Relaxed crystal structures

Y2NiSiO6 (C2/m), relaxed in r2SCAN+U:
{"group": "C2/m", "cell": {"a": 9.069, "b": 5.198, "c": 5.294, "beta": 124.2}, "sites": [["Y", "4i", 0.2477, 0, 0.733], ["Ni", "2a", 0, 0, 0], ["Si", "2d", 0, 0.5, 0.5], ["O", "4i", 0.2705, 0, 0.1741], ["O", "8j", 0.055, 0.262, 0.3253]]}

Y2NiSiO6 (P21/c), relaxed in r2SCAN+U:
{"group": "P2_1/n", "cell": {"a": 5.18, "b": 5.42, "c": 7.386, "beta": 90.33}, "sites": [["Y", "4e", 0.9843, 0.0635, 0.2507], ["Ni", "2b", 0.5, 0, 0], ["Si", "2c", 0, 0.5, 0], ["O", "4e", 0.0943, 0.4714, 0.232], ["O", "4e", 0.7181, 0.3176, 0.0454], ["O", "4e", 0.1792, 0.2204, 0.9481]]}

Y2NiSiO6 (Pna21), relaxed in r2SCAN+U:
{"group": "Pna2_1", "cell": {"a": 11.087, "b": 8.585, "c": 5.145}, "sites": [["Y", "4a", 0.1027, 0.008, 0.2858], ["Y", "4a", 0.0871, 0.3292, 0.75], ["Ni", "4a", 0.1261, 0.735, 0.7575], ["Si", "4a", 0.3039, 1.0332, 0.7053], ["O", "4a", 1.0047, 0.1737, 0.0199], ["O", "4a", 0.024, 0.8455, 0.012], ["O", "4a", 0.235, 0.1793, 0.5615], ["O", "4a", 0.2422, 0.8784, 0.5734], ["O", "4a", 0.297, 1.038, 0.0233], ["O", "4a", 0.4382, 1.0279, 0.5762]]}

Y2NiSiO6 (P21), relaxed in r2SCAN+U:
{"group": "P2_1", "cell": {"a": 7.356, "b": 5.162, "c": 6.668, "beta": 104.92}, "sites": [["Y", "2a", 0.0944, 0.28, 0.887], ["Y", "2a", 0.4093, 0.7498, 0.2305], ["Ni", "2a", 0.8475, 0.7513, 0.6003], ["Si", "2a", 0.2964, 0.7076, 0.6869], ["O", "2a", 0.1761, 0.0138, 0.1648], ["O", "2a", 0.8602, 0.0067, 0.8198], ["O", "2a", 0.3822, 0.567, 0.9126], ["O", "2a", 0.0909, 0.5667, 0.5998], ["O", "2a", 0.2821, 0.0246, 0.6921], ["O", "2a", 0.4313, 0.5934, 0.5499]]}

Y2NiSiO6 (Pca21), relaxed in r2SCAN+U:
{"group": "Pca2_1", "cell": {"a": 10.847, "b": 8.362, "c": 5.318}, "sites": [["Y", "4a", 0.3563, 0.2158, 0.28], ["Y", "4a", 0.3508, 0.5521, 0.7757], ["Ni", "4a", 0.3492, 0.9437, 0.7125], ["Si", "4a", 0.5593, 0.243, 0.7303], ["O", "4a", 0.2594, 0.3892, 0.0277], ["O", "4a", 0.2668, 0.0571, -0.0156], ["O", "4a", 0.4948, 0.3967, 0.5833], ["O", "4a", 0.4926, 0.0914, 0.5971], ["O", "4a", 0.5428, 0.2449, 0.0383], ["O", "4a", 0.7035, 0.2684, 0.6539]]}

Y2NiSiO6 (C2/c), relaxed in r2SCAN+U:
{"group": "C2/c", "cell": {"a": 44.138, "b": 6.821, "c": 6.728, "beta": 93.84}, "sites": [["Y", "8f", 0.0791, 0.874, 0.6426], ["Y", "8f", 0.1451, 0.1283, 0.4887], ["Y", "8f", 0.1569, 0.376, 0.0488], ["Y", "8f", 0.2256, 0.6112, 0.8807], ["Ni", "8f", 0.0258, 0.4259, 0.1224], ["Ni", "8f", 0.0203, 0.111, 0.4231], ["Si", "8f", 0.0903, 0.3378, 0.6624], ["Si", "8f", 0.2102, 0.161, 0.8796], ["O", "8f", 0.0914, 0.1871, 0.4689], ["O", "8f", 0.0781, 0.1799, 0.819], ["O", "8f", 0.1273, 0.3851, 0.7032], ["O", "8f", 0.0721, 0.5409, 0.64], ["O", "8f", 0.1298, 0.1307, 0.1565], ["O", "8f", 0.2092, 0.3211, 0.0637], ["O", "8f", 0.225, 0.2989, 0.7143], ["O", "8f", 0.1738, 0.1161, 0.8317], ["O", "8f", 0.2294, 0.9667, 0.9292], ["O", "8f", 0.1737, 0.369, 0.3803], ["O", "8f", 0.0263, 0.0984, 0.1256], ["O", "8f", 0.02, 0.3868, 0.4092]]}

Y2NiSiO6 (Pnma), relaxed in r2SCAN+U:
{"group": "Pnma", "cell": {"a": 6.354, "b": 10.507, "c": 7.556}, "sites": [["Y", "8d", 0.7394, -0.0172, 0.3824], ["Ni", "4c", 0.4369, 0.25, 0.3544], ["Si", "4c", 0.939, 0.25, 0.5455], ["O", "8d", 0.4271, 0.0643, 0.3536], ["O", "8d", 0.8965, 0.1115, 0.6355], ["O", "4c", 0.7802, 0.25, 0.3753], ["O", "4c", 0.1949, 0.25, 0.5256]]}

Y2NiSiO6 (Cmc21), relaxed in r2SCAN+U:
{"group": "Cmc2_1", "cell": {"a": 8.566, "b": 12.057, "c": 5.247}, "sites": [["Y", "8b", 0.2071, 0.1177, 0], ["Ni", "4a", 0, 0.4873, 0.0032], ["Si", "4a", 0, 0.181, 0.5542], ["O", "4a", 0, 0.0655, 0.7222], ["O", "4a", 0, 0.1671, 0.2467], ["O", "8b", 0.1535, 0.4998, 0.7536], ["O", "8b", 0.1594, 0.2408, 0.653]]}

Y2MgSiO6 (Cmc21), relaxed in r2SCAN+U:
{"group": "Cmc2_1", "cell": {"a": 8.725, "b": 11.123, "c": 5.269}, "sites": [["Y", "8b", 0.2012, 0.106, 0], ["Mg", "4a", 0, 0.4366, -0.0557], ["Si", "4a", 0, 0.1938, 0.5557], ["O", "4a", 0, 0.0572, 0.6825], ["O", "4a", 0, 0.1916, 0.2487], ["O", "8b", 0.1572, 0.5206, 0.714], ["O", "8b", 0.1482, 0.2587, 0.6869]]}

Y2NiSiO6 (I41/acd), relaxed in r2SCAN+U:
{"group": "I4_1/acd", "origin": 2, "cell": {"a": 12.156, "c": 12.886}, "sites": [["Y", "8a", 0, 0.25, 0.375], ["Y", "8b", 0, 0.25, 0.125], ["Y", "16e", 0.1309, 0, 0.25], ["Ni", "16c", 0, 0, 0], ["Si", "16e", 0.3803, 0, 0.25], ["O", "32g", 0.0361, 0.0464, 0.6604], ["O", "32g", 0.0662, 0.1481, 0.9925], ["O", "32g", 0.1597, 0.0471, 0.4454]]}

Y2NiSiO6 (I-42d), relaxed in r2SCAN+U:
{"group": "I-42d", "cell": {"a": 12.567, "c": 12.126}, "sites": [["Y", "8c", 0, 0, 0.2517], ["Y", "8d", 0.6273, 0.25, 0.125], ["Y", "8d", 0.887, 0.25, 0.125], ["Y", "8d", 0.3695, 0.25, 0.125], ["Ni", "16e", -0.0091, 0.7351, 0.3802], ["Si", "4a", 0, 0, 0], ["Si", "4b", 0, 0, 0.5], ["Si", "8d", 0.1266, 0.25, 0.125], ["O", "16e", 0.9552, 0.7935, 0.2221], ["O", "16e", 0.0091, 0.6732, 0.5331], ["O", "16e", 0.1538, 0.708, 0.3374], ["O", "16e", 0.8422, 0.7492, 0.4408], ["O", "16e", 0.0363, 0.9003, 0.4196], ["O", "16e", 0.9363, 0.5783, 0.3357]]}

Y2NiSiO6 (C2/c), relaxed in r2SCAN+U:
{"group": "C2/c", "cell": {"a": 11.372, "b": 7.764, "c": 6.388, "beta": 112.4}, "sites": [["Y", "8f", 0.2617, 0.1032, 0.7069], ["Ni", "4e", 0, 0.0753, 0.25], ["Si", "4e", 0, 0.7063, 0.25], ["O", "8f", 0.1846, 0.1231, 0.3277], ["O", "8f", 0.1217, 0.5905, 0.4038], ["O", "8f", 0.9553, 0.8344, 0.4092]]}

Y2NiSiO6 (P-1), relaxed in r2SCAN+U:
{"group": "P-1", "cell": {"a": 6.871, "b": 6.951, "c": 6.367, "alpha": 71.11, "beta": 108.4, "gamma": 111.54}, "sites": [["Y", "2i", 0.3634, 0.835, 0.7076], ["Y", "2i", 0.8423, 0.3567, 0.7974], ["Ni", "2i", 0.0954, 0.1065, 0.2726], ["Si", "2i", 0.7088, 0.7073, 0.2371], ["O", "2i", 0.3028, 0.9457, 0.3306], ["O", "2i", 0.9423, 0.3209, 0.1838], ["O", "2i", 0.7053, 0.4721, 0.4067], ["O", "2i", 0.4688, 0.7211, 0.0958], ["O", "2i", 0.8101, 0.8948, 0.3799], ["O", "2i", 0.8613, 0.7595, 0.0639]]}

Y2NiSiO6 (P21/c), relaxed in r2SCAN+U:
{"group": "P2_1/c", "cell": {"a": 11.351, "b": 7.779, "c": 6.412, "beta": 112.6}, "sites": [["Y", "4e", 0.0165, 0.848, 0.6993], ["Y", "4e", 0.4929, 0.8503, 0.7907], ["Ni", "4e", 0.7518, 0.844, 0.2702], ["Si", "4e", 0.7506, 0.4579, 0.2459], ["O", "4e", 0.9332, 0.872, 0.3169], ["O", "4e", 0.567, 0.8836, 0.1692], ["O", "4e", 0.863, 0.3363, 0.4183], ["O", "4e", 0.6219, 0.348, 0.1009], ["O", "4e", 0.7092, 0.6087, 0.3845], ["O", "4e", 0.8088, 0.553, 0.0816]]}

Y2MgSiO6 (P21/c), relaxed in r2SCAN+U:
{"group": "P2_1/n", "cell": {"a": 5.19, "b": 5.38, "c": 7.405, "beta": 89.94}, "sites": [["Y", "4e", 0.9864, 0.0575, 0.2507], ["Mg", "2b", 0.5, 0, 0], ["Si", "2c", 0, 0.5, 0], ["O", "4e", 0.0886, 0.4739, 0.2329], ["O", "4e", 0.7209, 0.3126, 0.0439], ["O", "4e", 0.1851, 0.2212, 0.9507]]}

Y2MgSiO6 (P21), relaxed in r2SCAN+U:
{"group": "P2_1", "cell": {"a": 7.341, "b": 5.159, "c": 6.718, "beta": 104.74}, "sites": [["Y", "2a", 0.0934, 0.28, 0.8905], ["Y", "2a", 0.4065, 0.7409, 0.2249], ["Mg", "2a", 0.8387, 0.7503, 0.598], ["Si", "2a", 0.2942, 0.6979, 0.6833], ["O", "2a", 0.1803, 0.0129, 0.164], ["O", "2a", 0.8622, 0.0066, 0.8237], ["O", "2a", 0.3844, 0.563, 0.9087], ["O", "2a", 0.0864, 0.5634, 0.6037], ["O", "2a", 0.2863, 0.016, 0.6841], ["O", "2a", 0.4191, 0.5645, 0.541]]}

Y2NiSiO6 (P21), relaxed in HSE06:
{"group": "P2_1", "cell": {"a": 7.357, "b": 5.157, "c": 6.662, "beta": 104.91}, "sites": [["Y", "2a", 0.0943, 0.28, 0.8879], ["Y", "2a", 0.4089, 0.7495, 0.2313], ["Ni", "2a", 0.8497, 0.7513, 0.6028], ["Si", "2a", 0.2959, 0.7066, 0.6877], ["O", "2a", 0.1757, 0.0132, 0.1641], ["O", "2a", 0.8603, 0.0069, 0.8198], ["O", "2a", 0.3809, 0.5663, 0.9133], ["O", "2a", 0.0907, 0.5652, 0.6004], ["O", "2a", 0.2822, 0.0234, 0.693], ["O", "2a", 0.4307, 0.5932, 0.5506]]}

Y2NiSiO6 (P21/c), relaxed in HSE06:
{"group": "P2_1/n", "cell": {"a": 5.166, "b": 5.414, "c": 7.364, "beta": 90.34}, "sites": [["Y", "4e", 0.9839, 0.0646, 0.2507], ["Ni", "2b", 0.5, 0, 0], ["Si", "2c", 0, 0.5, 0], ["O", "4e", 0.0953, 0.4705, 0.232], ["O", "4e", 0.7178, 0.3182, 0.0457], ["O", "4e", 0.1788, 0.2201, 0.9474]]}

Y2NiSiO6 (P21/c), relaxed in r2SCAN+U:
{"group": "P2_1/c", "cell": {"a": 6.619, "b": 12.322, "c": 6.535, "beta": 112.78}, "sites": [["Y", "4e", 0.0775, 0.1471, 0.421], ["Y", "4e", 0.389, 0.6631, 0.6027], ["Ni", "4e", 0.425, 0.5576, 0.1417], ["Si", "4e", 0.131, 0.0983, 0.9086], ["O", "4e", 0.0112, 0.6556, 0.4659], ["O", "4e", 0.0214, 0.5393, 0.8227], ["O", "4e", 0.2455, 0.1996, 0.8286], ["O", "4e", 0.3001, 0.6829, 0.2324], ["O", "4e", 0.3259, 0.0214, 0.0684], ["O", "4e", 0.4278, 0.0963, 0.5564]]}

Y2MgSiO6 (P21/c), relaxed in r2SCAN+U:
{"group": "P2_1/c", "cell": {"a": 6.614, "b": 12.41, "c": 6.555, "beta": 113.35}, "sites": [["Y", "4e", 0.0736, 0.1483, 0.4225], ["Y", "4e", 0.3935, 0.6615, 0.5979], ["Mg", "4e", 0.4365, 0.5607, 0.1387], ["Si", "4e", 0.1245, 0.0978, 0.9047], ["O", "4e", 0.0158, 0.6514, 0.4654], ["O", "4e", 0.0303, 0.5401, 0.8282], ["O", "4e", 0.2354, 0.2007, 0.8266], ["O", "4e", 0.304, 0.6831, 0.2269], ["O", "4e", 0.3276, 0.024, 0.0623], ["O", "4e", 0.4224, 0.0952, 0.564]]}
